Relaxed structures from a DFT study of these cases:
- an O vacancy with added S near the interface of amorphous Al2O3 on bixbyite In2O3(001)
- an O vacancy near the interface of amorphous Al2O3 on bixbyite In2O3(001)

They can include metastable forms and reference structures, such as a clean host or a free molecule. Learned potentials proposed many of the starting structures, and made any amorphous part.

A periodic cell (Al44In48O137S, charge +3, net moment 1 μB), relaxed in r2SCAN:
230
Lattice="10.1571 0 0 0 10.1571 0 0 0 26.5713" pbc="T T T"
O 9.628 3.21 0.002
O 1.995 4.396 0.029
O 6.682 4.114 0.068
O 3.905 9.341 0.308
In 0.062 4.948 1.036
In 2.638 7.751 0.983
In 0.19 9.769 1.067
In 2.726 2.64 1.24
In 7.921 2.682 1.181
In 5.309 5.386 1.184
In 7.602 7.709 1.179
In 5.272 0.479 1.288
O 1.243 6.353 2.047
O 9.309 1.204 2.067
O 6.324 9.061 2.145
O 4.202 3.948 2.152
O 3.995 6.728 2.296
O 1.711 9.114 2.409
O 1.38 3.605 2.538
O 8.785 4.129 2.486
O 6.76 6.268 2.496
O 9.089 8.607 2.464
O 3.679 1.246 2.562
O 6.517 1.701 2.591
In 7.843 0.084 3.345
In 2.687 5.182 3.303
In 0.498 7.706 3.644
In 10.015 2.656 3.673
In 5.523 7.696 3.671
In 4.938 2.631 3.761
In 2.673 0.099 4.017
In 7.796 5.194 4.055
O 4.015 8.674 4.734
O 8.775 1.246 4.844
O 1.379 1.687 4.795
O 6.463 3.638 4.805
O 1.74 6.316 4.822
O 9.119 6.771 4.774
O 6.8 9.146 4.84
O 3.679 4.092 4.865
O 9.233 3.996 5.234
O 6.339 6.399 5.223
O 1.261 9.071 5.196
O 4.118 1.294 5.268
In 0.176 0.468 6.212
In 2.713 2.667 6.221
In 7.803 2.665 6.216
In 5.245 4.862 6.23
In 0.173 5.546 6.205
In 2.692 7.738 6.199
In 7.776 7.746 6.201
In 5.251 9.931 6.202
O 9.203 9.09 7.149
O 6.363 1.333 7.164
O 1.294 4.014 7.181
O 4.121 6.408 7.166
O 6.829 4.096 7.537
O 8.757 6.326 7.526
O 3.663 9.174 7.521
O 1.739 1.25 7.557
O 9.141 1.701 7.622
O 4.053 3.634 7.648
O 1.361 6.78 7.607
O 6.436 8.722 7.609
In 7.777 0.141 8.377
In 2.707 5.216 8.401
In 0.52 2.677 8.742
In 4.888 7.769 8.725
In 9.982 7.756 8.72
In 5.609 2.678 8.754
In 2.708 0.146 9.081
In 7.804 5.212 9.068
O 6.446 6.795 9.803
O 1.353 8.738 9.846
O 6.838 1.26 9.935
O 4.052 1.719 9.909
O 9.147 3.636 9.866
O 3.659 6.358 9.931
O 8.749 9.189 9.902
O 1.736 4.12 9.96
O 1.285 1.348 10.336
O 6.403 4.031 10.292
O 9.232 6.409 10.296
O 4.114 9.136 10.302
In 5.276 5.582 11.221
In 2.698 7.793 11.246
In 7.776 7.761 11.221
In 0.119 9.981 11.243
In 5.246 0.516 11.279
In 2.71 2.702 11.289
In 7.825 2.695 11.278
In 0.166 4.86 11.283
O 4.163 4.045 12.156
O 6.327 9.107 12.189
O 1.262 6.42 12.31
O 9.244 1.36 12.396
O 6.459 1.786 12.642
O 6.863 6.315 12.558
O 4.062 6.874 12.645
O 9.113 8.738 12.62
O 1.656 9.169 12.6
O 8.796 4.106 12.654
O 3.661 1.359 12.807
O 1.4 3.631 12.756
In 7.731 0.117 13.388
In 2.745 5.283 13.371
In 4.979 2.822 13.803
In 0.415 7.699 13.791
In 5.649 7.664 13.781
In 10.019 2.771 13.948
In 2.43 0.235 14.046
In 7.929 5.303 14.165
O 3.881 4.353 14.819
O 6.928 8.991 14.841
O 8.915 7.022 14.888
O 6.728 3.598 15.069
O 8.7 1.173 15.201
O 5.704 1.326 15.245
O 1.185 1.495 15.199
O 6.189 6.194 15.236
O 2.04 6.349 15.212
O 9.375 4.194 15.388
S 3.797 8.847 15.403
O 1.017 8.979 15.426
Al 7.237 2.023 15.792
Al 7.951 8.104 15.931
Al 10.12 0.266 16.144
Al 6.007 4.776 16.23
Al 3.094 5.018 16.294
Al 4.662 0.555 16.391
O 1.618 4.004 16.482
Al 1.711 7.364 16.694
Al 0.051 4.853 16.794
O 3.52 1.734 16.914
Al 1.841 2.27 16.927
O 9.114 9.1 16.894
O 4.624 4.237 17.165
O 0.143 6.58 17.264
O 7.454 4.924 17.361
O 7.018 7.686 17.36
O 0.552 1.176 17.592
O 7.318 2.121 17.562
O 2.981 6.292 17.584
O 5.655 10.041 17.61
O 1.414 8.624 17.971
Al 7.981 3.551 18.423
O 9.739 4.044 18.413
Al 7.439 6.347 18.386
Al 9.827 8.155 18.352
Al 4.041 3.155 18.47
Al 5.845 8.452 18.528
O 2.265 2.942 18.654
Al 6.545 0.9 18.777
O 4.149 8.234 18.975
O 5.932 6.541 19.248
Al 0.692 0.783 19.335
Al 3.734 6.409 19.283
Al 2.538 8.795 19.3
O 4.998 1.881 19.421
O 8.74 6.984 19.442
Al 0.976 3.678 19.577
O 6.824 9.437 19.62
O 9.715 9.554 19.634
O 6.898 3.98 19.721
O 4.144 4.565 19.664
O 2.393 0.326 19.778
O 7.691 1.488 20.072
O 2.108 7.292 20.109
O 0.197 2.23 20.278
Al 5.836 5.294 20.58
O 1.758 4.766 20.73
Al 8.215 9.884 20.684
Al 3.898 1.043 20.769
Al 6.434 2.603 20.902
O 4.306 6.346 21.176
Al 8.421 6.82 21.24
Al 3.558 4.23 21.441
Al 1.458 6.376 21.452
O 3.032 2.429 21.552
O 5.514 1.216 21.731
Al 9.236 2.313 21.691
O 5.373 3.944 21.774
O 7.129 5.774 21.762
O 7.869 8.423 21.815
O 3.674 9.5 21.76
O 9.908 6.168 21.972
O 9.119 0.569 22.08
O 7.721 3.042 22.088
Al 3.939 7.744 22.162
O 0.165 3.387 22.682
O 2.307 7.31 22.75
Al 1.875 2.813 22.942
O 1.45 0.96 23.062
Al 6.786 4.244 23.075
O 2.831 4.431 23.09
Al 2.903 10.141 23.2
Al 6.953 8.341 23.342
Al 10.106 0.062 23.438
Al 9.843 4.99 23.396
Al 5.691 1.177 23.458
O 5.2 7.84 23.471
O 0.043 8.544 23.958
O 6.874 10.038 24.008
O 4.086 0.879 24.142
O 6.153 2.718 24.134
O 8.277 4.723 24.134
O 5.859 5.348 24.273
O 0.852 5.822 24.481
O 7.836 7.334 24.469
Al 1.685 7.616 24.482
O 2.527 9.223 24.615
O 9.452 1.029 24.834
O 1.698 3.049 24.774
Al 2.511 4.845 24.845
Al 4.904 6.722 24.875
O 3.166 6.641 25.263
Al 7.867 0.384 25.402
Al 7.396 5.696 25.376
Al 9.365 7.764 25.395
Al 0.457 2.156 25.628
O 4.284 4.366 25.591
Al 3.234 0.358 25.738
Al 5.517 2.997 25.737
O 6.004 6.809 26.318
O 0.863 8.001 26.289
O 8.543 9.16 26.329
O 6.835 1.354 26.422
O 4.243 1.871 26.485
O 8.774 6.317 26.541
O 1.597 1.053 26.555

A periodic cell (Al44In48O137S, charge +4), relaxed in r2SCAN:
230
Lattice="10.1571 0 0 0 10.1571 0 0 0 26.5713" pbc="T T T"
O 9.732 3.269 0.02
O 2.826 4.423 0.047
O 6.665 4.075 0.113
O 3.923 9.3 0.302
In 2.661 7.718 0.978
In 0.003 4.989 1.097
In 0.223 9.772 1.069
In 7.955 2.672 1.185
In 5.338 5.367 1.229
In 7.609 7.708 1.178
In 5.287 0.434 1.309
In 2.795 2.598 1.275
O 1.249 6.344 2.019
O 9.342 1.213 2.051
O 4.29 3.9 2.243
O 6.34 9.037 2.157
O 4.009 6.705 2.308
O 1.388 3.632 2.432
O 1.733 9.092 2.401
O 8.781 4.121 2.501
O 6.792 6.269 2.513
O 9.108 8.611 2.455
O 3.712 1.2 2.578
O 6.548 1.668 2.592
In 2.725 5.157 3.291
In 7.865 0.07 3.35
In 0.507 7.698 3.638
In 10.041 2.656 3.656
In 5.537 7.681 3.683
In 4.977 2.593 3.796
In 2.683 0.077 4.022
In 7.797 5.188 4.078
O 4.023 8.655 4.734
O 8.796 1.245 4.831
O 1.397 1.693 4.762
O 6.479 3.628 4.821
O 1.749 6.3 4.793
O 9.127 6.765 4.769
O 6.809 9.138 4.841
O 3.677 4.077 4.889
O 9.255 3.985 5.222
O 6.34 6.386 5.237
O 1.266 9.064 5.188
O 4.117 1.276 5.28
In 0.18 0.464 6.197
In 2.714 2.661 6.223
In 7.816 2.658 6.213
In 5.242 4.85 6.24
In 0.182 5.539 6.191
In 2.696 7.719 6.185
In 7.777 7.737 6.199
In 5.253 9.913 6.2
O 6.361 1.326 7.148
O 9.203 9.086 7.124
O 1.29 4.008 7.185
O 4.114 6.394 7.17
O 1.73 1.245 7.538
O 6.828 4.078 7.537
O 8.759 6.313 7.519
O 3.653 9.163 7.509
O 9.139 1.695 7.614
O 1.36 6.771 7.585
O 6.429 8.709 7.607
O 4.044 3.624 7.663
In 7.767 0.138 8.351
In 2.697 5.211 8.403
In 0.503 2.686 8.73
In 5.595 2.656 8.742
In 4.868 7.76 8.714
In 9.982 7.752 8.692
In 2.688 0.129 9.059
In 7.803 5.197 9.053
O 6.427 6.768 9.773
O 1.343 8.72 9.824
O 6.812 1.24 9.924
O 4.026 1.705 9.918
O 9.132 3.637 9.868
O 3.629 6.356 9.942
O 8.737 9.184 9.855
O 1.724 4.131 9.975
O 1.255 1.349 10.298
O 6.377 4.014 10.279
O 9.235 6.417 10.291
O 4.098 9.124 10.285
In 5.259 5.558 11.191
In 7.734 7.768 11.157
In 0.092 9.99 11.197
In 5.214 0.496 11.266
In 2.669 2.664 11.279
In 7.785 2.68 11.256
In 0.147 4.884 11.283
In 2.685 7.816 11.269
O 4.164 3.997 12.178
O 6.281 9.082 12.17
O 9.195 1.368 12.368
O 6.858 6.304 12.521
O 1.221 6.427 12.487
O 9.032 8.763 12.531
O 1.651 9.221 12.531
O 6.403 1.761 12.632
O 8.739 4.126 12.625
O 4.047 6.81 12.62
O 1.361 3.64 12.721
O 3.556 1.369 12.869
In 2.762 5.212 13.276
In 7.69 0.107 13.364
In 5.674 7.615 13.746
In 4.922 2.77 13.81
In 0.313 7.885 13.759
In 9.905 2.815 13.888
In 2.219 0.353 14.112
In 7.927 5.348 14.138
O 6.899 8.98 14.83
O 3.812 4.482 14.875
O 8.918 7.051 14.909
O 6.646 3.516 15.062
S 3.725 8.62 15.138
O 0.68 9.421 15.084
O 5.563 1.224 15.234
O 8.536 1.187 15.186
O 0.984 1.754 15.194
O 6.203 6.124 15.233
O 9.32 4.244 15.366
O 2.531 7.497 15.408
Al 7.079 1.944 15.798
Al 7.937 8.139 15.933
Al 9.926 0.372 16.11
Al 6.076 4.717 16.237
Al 4.535 0.393 16.353
O 1.603 4.096 16.445
O 3.208 1.414 16.549
Al 3.239 4.744 16.502
Al 1.724 2.268 16.825
Al 10.143 4.828 16.785
O 9.041 9.136 16.956
Al 1.838 7.245 17.054
O 4.723 3.996 17.198
O 0.246 6.532 17.217
O 6.972 7.655 17.337
O 7.476 4.898 17.394
O 0.458 1.212 17.595
O 7.254 2.102 17.563
O 5.579 10.03 17.6
O 3.09 6.119 17.65
O 1.418 8.637 18.03
Al 7.98 3.496 18.449
O 9.748 4.011 18.4
Al 7.425 6.347 18.385
Al 9.772 8.259 18.36
O 2.339 2.962 18.542
Al 5.837 8.454 18.5
Al 4.107 3.192 18.661
Al 6.509 0.891 18.765
O 4.128 8.228 18.926
O 5.909 6.518 19.249
Al 0.675 0.795 19.321
O 4.957 1.819 19.422
Al 3.829 6.43 19.378
O 8.751 7.009 19.405
Al 2.551 8.822 19.388
Al 1.025 3.665 19.541
O 6.82 9.438 19.592
O 6.885 3.951 19.737
O 4.19 4.585 19.737
O 9.711 9.577 19.662
O 2.381 0.358 19.788
O 7.676 1.496 20.057
O 2.156 7.263 20.101
O 0.224 2.245 20.267
Al 5.894 5.298 20.635
O 1.794 4.755 20.695
Al 8.199 9.908 20.694
Al 3.906 1.031 20.803
Al 6.478 2.601 20.96
O 4.365 6.382 21.216
Al 8.465 6.849 21.235
O 3.057 2.443 21.55
Al 3.599 4.225 21.496
Al 1.489 6.352 21.451
O 5.529 1.222 21.747
Al 9.27 2.333 21.704
O 7.2 5.781 21.741
O 3.668 9.493 21.743
O 5.408 3.953 21.814
O 7.871 8.441 21.804
O 9.944 6.181 21.972
O 9.118 0.591 22.077
O 7.741 3.032 22.14
Al 3.961 7.749 22.224
O 0.189 3.418 22.647
O 2.307 7.315 22.74
Al 1.875 2.805 22.947
O 1.452 0.952 23.011
Al 6.794 4.246 23.15
O 2.842 4.458 23.084
Al 2.895 10.14 23.198
Al 10.113 0.073 23.434
Al 9.849 4.991 23.399
Al 6.969 8.361 23.351
Al 5.693 1.184 23.483
O 5.221 7.871 23.5
O 0.061 8.556 23.953
O 6.9 10.063 24.009
O 4.083 0.872 24.13
O 6.095 2.738 24.176
O 8.311 4.715 24.161
O 5.918 5.37 24.281
O 0.853 5.795 24.523
O 7.875 7.364 24.462
Al 1.705 7.622 24.489
O 2.535 9.224 24.608
O 1.716 3.064 24.727
O 9.485 1.06 24.836
Al 2.447 4.839 24.81
Al 4.929 6.688 24.878
O 3.179 6.634 25.192
Al 7.401 5.747 25.337
Al 7.903 0.401 25.403
Al 9.387 7.789 25.402
Al 0.516 2.18 25.625
Al 3.257 0.332 25.743
Al 5.547 2.926 25.826
O 4.146 4.393 25.858
O 6.021 6.802 26.336
O 0.888 7.992 26.274
O 8.572 9.181 26.332
O 6.863 1.372 26.413
O 1.633 1.054 26.548
O 4.28 1.797 26.498
O 8.778 6.335 26.539

A periodic cell (Al44In48O137S), relaxed in r2SCAN:
230
Lattice="10.1571 0 0 0 10.1571 0 0 0 26.5713" pbc="T T T"
O 6.588 4.023 0.106
O 1.968 4.526 0.185
O 3.878 9.407 0.31
In 2.654 7.715 0.904
In 0.102 4.934 1.01
In 7.888 2.666 1.129
In 7.59 7.707 1.125
In 0.209 9.784 1.059
In 5.27 0.528 1.236
In 2.719 2.794 1.162
In 5.293 5.386 1.153
O 9.314 1.205 2.085
O 1.189 6.405 2.107
O 6.306 9.065 2.112
O 4.207 3.997 2.207
O 3.99 6.755 2.28
O 9.066 8.621 2.447
O 1.721 9.121 2.39
O 3.652 1.315 2.51
O 8.767 4.119 2.46
O 6.755 6.285 2.477
O 6.5 1.706 2.611
O 1.383 3.603 2.626
In 7.825 0.093 3.303
In 2.654 5.215 3.275
In 9.989 2.658 3.648
In 0.485 7.73 3.621
In 5.504 7.717 3.621
In 4.914 2.653 3.731
In 2.66 0.133 3.949
In 7.786 5.202 4.011
O 4.005 8.703 4.716
O 8.745 1.252 4.847
O 1.353 1.687 4.802
O 6.443 3.656 4.8
O 1.736 6.334 4.844
O 9.103 6.786 4.764
O 6.785 9.167 4.822
O 3.656 4.121 4.878
O 4.099 1.314 5.247
O 9.209 4.012 5.229
O 6.321 6.418 5.199
O 1.252 9.094 5.181
In 0.162 0.485 6.194
In 2.691 2.688 6.191
In 7.784 2.682 6.197
In 5.226 4.88 6.202
In 0.158 5.567 6.178
In 2.676 7.767 6.176
In 7.755 7.762 6.165
In 5.234 9.949 6.165
O 4.109 6.432 7.146
O 9.179 9.112 7.131
O 6.337 1.351 7.161
O 1.27 4.034 7.17
O 6.805 4.112 7.534
O 8.733 6.35 7.51
O 3.652 9.203 7.509
O 1.728 1.277 7.555
O 9.122 1.722 7.621
O 4.033 3.646 7.646
O 1.34 6.8 7.598
O 6.422 8.741 7.588
In 7.753 0.165 8.364
In 2.688 5.236 8.372
In 0.509 2.7 8.734
In 4.872 7.795 8.701
In 9.958 7.785 8.696
In 5.586 2.693 8.751
In 2.712 0.186 9.078
In 7.775 5.245 9.054
O 9.128 3.671 9.848
O 6.415 6.827 9.804
O 1.342 8.782 9.777
O 6.811 1.274 9.944
O 4.038 1.754 9.939
O 1.73 4.14 9.944
O 3.641 6.385 9.888
O 8.729 9.222 9.887
O 1.281 1.395 10.332
O 6.375 4.058 10.281
O 9.19 6.447 10.274
O 4.136 9.168 10.292
In 0.166 4.912 11.249
In 5.217 5.584 11.211
In 2.674 7.821 11.207
In 7.738 7.804 11.214
In 0.131 10.009 11.229
In 5.212 0.554 11.337
In 2.697 2.744 11.326
In 7.805 2.728 11.269
O 4.136 4.068 12.21
O 1.236 6.476 12.222
O 6.306 9.151 12.3
O 9.252 1.416 12.368
O 6.812 6.348 12.534
O 1.715 9.238 12.488
O 8.796 4.148 12.619
O 4.02 6.853 12.586
O 9.069 8.789 12.575
O 6.444 1.84 12.652
O 1.389 3.721 12.752
O 3.632 1.393 12.864
In 7.777 0.185 13.395
In 2.66 5.39 13.463
In 5.565 7.646 13.768
In 0.422 7.788 13.77
In 10.046 2.816 13.934
In 4.911 2.855 13.881
In 2.365 0.245 14.118
In 7.931 5.352 14.098
O 3.892 4.499 14.85
O 8.881 7.072 14.8
O 1.737 6.615 15.019
O 6.92 9.101 15.01
O 0.693 9.432 14.991
O 6.665 3.718 15.055
O 8.675 1.276 15.173
O 5.811 1.366 15.222
O 1.236 1.729 15.212
O 6.306 6.316 15.255
S 3.824 8.766 15.285
O 9.255 4.142 15.386
Al 7.269 2.2 15.769
Al 5.567 9.953 15.856
Al 8.02 8.067 15.955
Al 10.033 0.339 16.101
Al 6.163 4.931 16.294
O 1.478 4.109 16.508
Al 3.277 4.485 16.488
O 3.53 2.534 16.745
Al 1.695 7.01 16.741
Al 10.023 4.793 16.837
Al 1.783 2.365 16.902
O 9.111 9.131 16.919
O 4.922 4.389 17.338
O 0.025 6.518 17.272
O 7.655 4.915 17.398
O 7.12 7.608 17.391
O 7.323 2.115 17.532
O 0.589 1.155 17.565
O 2.93 6.003 17.564
O 5.737 9.901 17.554
O 1.48 8.484 17.789
Al 9.871 8.195 18.313
Al 4.098 3.095 18.448
Al 7.994 3.453 18.5
O 9.736 3.97 18.495
Al 7.636 6.328 18.453
Al 5.916 8.317 18.58
Al 6.524 0.85 18.717
O 2.253 2.869 18.723
O 4.181 8.035 18.852
Al 2.6 8.723 19.133
Al 0.773 0.793 19.315
Al 3.615 6.27 19.29
O 6.162 6.555 19.346
O 4.987 1.772 19.362
O 8.89 7.028 19.494
Al 1 3.647 19.631
O 6.813 9.423 19.639
O 9.785 9.566 19.604
O 2.464 0.233 19.683
O 6.874 3.93 19.721
O 4.159 4.503 19.683
O 7.701 1.481 19.99
O 2.097 7.27 20.024
O 0.235 2.178 20.306
Al 5.892 5.285 20.587
O 1.805 4.785 20.713
Al 8.24 9.869 20.661
Al 3.946 0.995 20.754
Al 6.484 2.574 20.917
O 4.324 6.336 21.129
Al 8.484 6.83 21.269
Al 1.504 6.394 21.436
O 3.08 2.393 21.535
Al 3.615 4.19 21.484
O 5.56 1.211 21.728
Al 9.314 2.277 21.733
O 7.251 5.7 21.718
O 3.74 9.48 21.741
O 5.431 3.933 21.781
O 7.864 8.41 21.814
O 9.979 6.181 21.982
O 9.123 0.533 22.064
O 7.779 2.983 22.089
Al 4.008 7.717 22.177
O 0.236 3.393 22.63
O 2.354 7.325 22.717
O 1.462 0.913 22.938
Al 1.929 2.781 22.954
Al 6.905 4.245 23.066
O 2.867 4.408 23.114
Al 2.924 10.126 23.167
Al 10.148 0.022 23.411
Al 9.949 4.984 23.385
Al 6.924 8.302 23.356
Al 5.71 1.178 23.476
O 5.208 7.739 23.486
O 0.105 8.512 23.923
O 6.872 10.014 24.001
O 4.082 0.898 24.101
O 8.417 4.683 24.131
O 6.158 2.72 24.153
O 6.096 5.38 24.156
O 7.937 7.361 24.422
O 0.904 5.826 24.487
Al 1.748 7.625 24.474
O 2.506 9.277 24.601
O 1.727 2.965 24.722
O 9.481 1 24.789
Al 4.856 6.372 24.896
Al 2.446 4.761 25.021
Al 7.481 5.767 25.257
O 3.152 6.766 25.322
Al 7.907 0.327 25.387
Al 9.44 7.749 25.383
Al 0.464 2.158 25.614
Al 5.346 3.221 25.625
O 4.231 4.601 25.599
Al 3.217 0.41 25.726
O 6.053 6.752 26.27
O 0.883 8.022 26.285
O 8.606 9.12 26.303
O 4.241 1.95 26.417
O 6.928 1.171 26.512
O 8.805 6.312 26.511
O 1.584 1.062 26.556
O 9.595 3.171 26.554

A periodic cell (Al44In48O137S), relaxed in r2SCAN:
230
Lattice="10.1571 0 0 0 10.1571 0 0 0 26.5713" pbc="T T T"
O 6.501 4.057 0.123
O 1.972 4.534 0.281
O 3.887 9.494 0.346
In 2.685 7.788 0.943
In 7.887 2.715 1.11
In 0.089 4.981 1.075
In 7.604 7.773 1.135
In 0.219 9.849 1.056
In 5.301 0.594 1.242
In 2.712 2.799 1.235
In 5.346 5.452 1.252
O 9.323 1.257 2.088
O 1.204 6.452 2.136
O 6.312 9.113 2.129
O 4.209 4.048 2.229
O 4.008 6.808 2.332
O 1.724 9.184 2.406
O 3.669 1.35 2.544
O 8.748 4.149 2.476
O 6.797 6.353 2.519
O 9.078 8.675 2.465
O 6.513 1.757 2.623
O 1.378 3.643 2.683
In 7.83 0.134 3.314
In 2.661 5.257 3.307
In 0.483 7.773 3.641
In 9.982 2.682 3.674
In 5.524 7.771 3.66
In 4.921 2.687 3.758
In 2.669 0.162 3.983
In 7.793 5.232 4.05
O 1.352 1.706 4.826
O 6.447 3.686 4.821
O 9.11 6.814 4.789
O 4.007 8.731 4.75
O 6.795 9.198 4.847
O 8.747 1.274 4.861
O 3.658 4.144 4.903
O 1.734 6.362 4.872
O 6.319 6.443 5.23
O 1.257 9.114 5.202
O 4.103 1.339 5.274
O 9.209 4.034 5.251
In 0.158 0.497 6.212
In 2.687 2.707 6.216
In 7.78 2.696 6.218
In 5.223 4.901 6.232
In 0.162 5.586 6.205
In 2.677 7.779 6.204
In 7.758 7.779 6.197
In 5.231 9.966 6.198
O 6.34 1.36 7.174
O 1.265 4.046 7.195
O 4.1 6.439 7.184
O 9.189 9.117 7.157
O 6.798 4.117 7.548
O 8.734 6.355 7.534
O 3.647 9.206 7.537
O 1.722 1.28 7.576
O 9.117 1.725 7.632
O 1.343 6.815 7.632
O 6.414 8.749 7.614
O 4.025 3.658 7.669
In 7.757 0.162 8.387
In 2.681 5.239 8.418
In 4.867 7.789 8.737
In 9.959 7.78 8.736
In 0.501 2.697 8.754
In 5.569 2.689 8.764
In 2.682 0.163 9.098
In 7.775 5.231 9.072
O 6.418 6.806 9.807
O 6.789 1.263 9.94
O 4.017 1.728 9.939
O 9.11 3.645 9.861
O 3.634 6.377 9.943
O 1.337 8.752 9.869
O 8.73 9.206 9.906
O 1.717 4.121 9.971
O 6.365 4.041 10.289
O 9.203 6.42 10.297
O 4.095 9.149 10.311
O 1.254 1.358 10.351
In 5.237 5.576 11.241
In 7.747 7.774 11.232
In 5.199 0.521 11.326
In 2.674 2.682 11.339
In 7.771 2.69 11.277
In 0.131 4.866 11.282
In 2.689 7.818 11.289
In 0.122 9.983 11.285
O 4.138 4.017 12.184
O 6.292 9.101 12.204
O 1.24 6.43 12.29
O 9.175 1.354 12.368
O 6.838 6.309 12.541
O 8.737 4.099 12.624
O 9.104 8.742 12.599
O 1.678 9.19 12.649
O 6.405 1.788 12.655
O 1.333 3.643 12.733
O 4.048 6.845 12.651
O 3.606 1.308 12.871
In 7.693 0.1 13.412
In 2.701 5.279 13.356
In 5.666 7.628 13.833
In 0.396 7.708 13.795
In 4.899 2.748 13.888
In 9.951 2.744 13.911
In 7.861 5.264 14.157
In 2.46 0.161 14.255
O 3.69 4.251 14.821
O 8.902 6.971 14.809
O 7.019 8.914 14.841
O 1.028 1.492 15.111
O 6.637 3.504 15.11
O 8.642 1.13 15.191
O 5.729 1.167 15.233
O 6.114 6.047 15.195
O 1.875 6.303 15.219
O 9.275 4.144 15.341
S 3.9 8.581 15.409
O 0.997 9.001 15.402
Al 7.193 1.944 15.808
Al 8.049 8.056 15.957
Al 10.069 0.223 16.114
Al 4.702 0.301 16.329
O 3.299 1.317 16.343
Al 6.004 4.715 16.297
Al 2.952 4.927 16.296
O 1.478 3.942 16.491
Al 2.011 7.58 16.49
Al 1.827 2.173 16.775
Al 10.053 4.831 16.756
O 9.102 9.117 16.954
O 4.561 4.093 17.115
O 9.636 6.476 17.348
O 7.042 7.595 17.308
O 7.417 4.819 17.4
O 0.593 1.104 17.551
O 7.279 2.015 17.573
O 2.825 6.188 17.567
O 5.567 9.922 17.701
O 1.46 8.444 17.974
O 9.701 3.913 18.349
Al 7.837 6.347 18.287
Al 7.949 3.444 18.427
Al 9.851 8.152 18.37
O 2.402 2.806 18.496
Al 4.135 3.197 18.571
Al 5.915 8.222 18.604
Al 6.538 0.791 18.793
O 4.166 7.958 18.967
Al 0.772 0.744 19.293
O 6.357 6.544 19.336
Al 2.616 8.714 19.321
O 4.996 1.821 19.397
Al 1.045 3.625 19.366
Al 3.331 6.218 19.372
O 8.918 7.085 19.579
O 6.869 9.366 19.628
O 9.787 9.569 19.621
O 2.479 0.269 19.726
O 6.907 3.868 19.745
O 4.259 4.577 19.651
O 7.727 1.434 20.079
O 0.314 2.213 20.206
O 1.826 4.953 20.197
O 2.129 7.359 20.306
Al 6 5.328 20.556
Al 8.276 9.81 20.684
Al 3.942 1.025 20.775
Al 6.498 2.568 20.951
O 4.339 6.284 21.199
Al 8.564 6.815 21.305
Al 3.742 4.269 21.434
O 3.118 2.5 21.509
Al 9.271 2.272 21.588
Al 1.651 6.189 21.625
O 5.541 1.23 21.752
O 5.471 3.963 21.797
O 7.325 5.676 21.757
O 3.746 9.514 21.77
O 7.902 8.396 21.865
O 9.195 0.541 22.037
O 10.058 6.138 22.041
O 7.77 2.951 22.136
Al 4.003 7.73 22.18
O 0.157 3.402 22.527
O 2.499 4.701 22.65
Al 1.846 2.883 22.806
O 2.415 7.362 22.861
O 1.514 0.994 22.951
Al 6.952 4.27 23.082
Al 2.953 0.009 23.205
Al 0.033 0.089 23.412
Al 9.968 4.968 23.42
Al 6.941 8.318 23.38
Al 5.744 1.206 23.494
O 5.216 7.762 23.505
O 0.123 8.581 23.961
O 6.906 10.045 24.009
O 4.123 0.933 24.134
O 6.172 2.752 24.174
O 8.443 4.689 24.188
O 6.131 5.412 24.181
O 7.95 7.392 24.466
Al 1.768 7.72 24.535
O 1.691 3.179 24.598
O 0.872 5.888 24.58
O 2.502 9.37 24.66
O 9.518 1.072 24.791
Al 4.842 6.393 24.89
Al 2.341 4.895 25.172
O 4.121 4.615 25.316
Al 7.496 5.803 25.279
Al 7.948 0.378 25.383
Al 9.46 7.787 25.402
O 3.144 6.835 25.458
Al 0.495 2.277 25.567
Al 5.284 3.301 25.578
Al 3.244 0.493 25.749
O 6.026 6.762 26.299
O 0.887 8.095 26.334
O 8.626 9.169 26.314
O 4.241 2.034 26.438
O 1.614 1.195 26.527
O 6.965 1.196 26.527
O 9.612 3.244 26.556
O 8.804 6.354 26.557
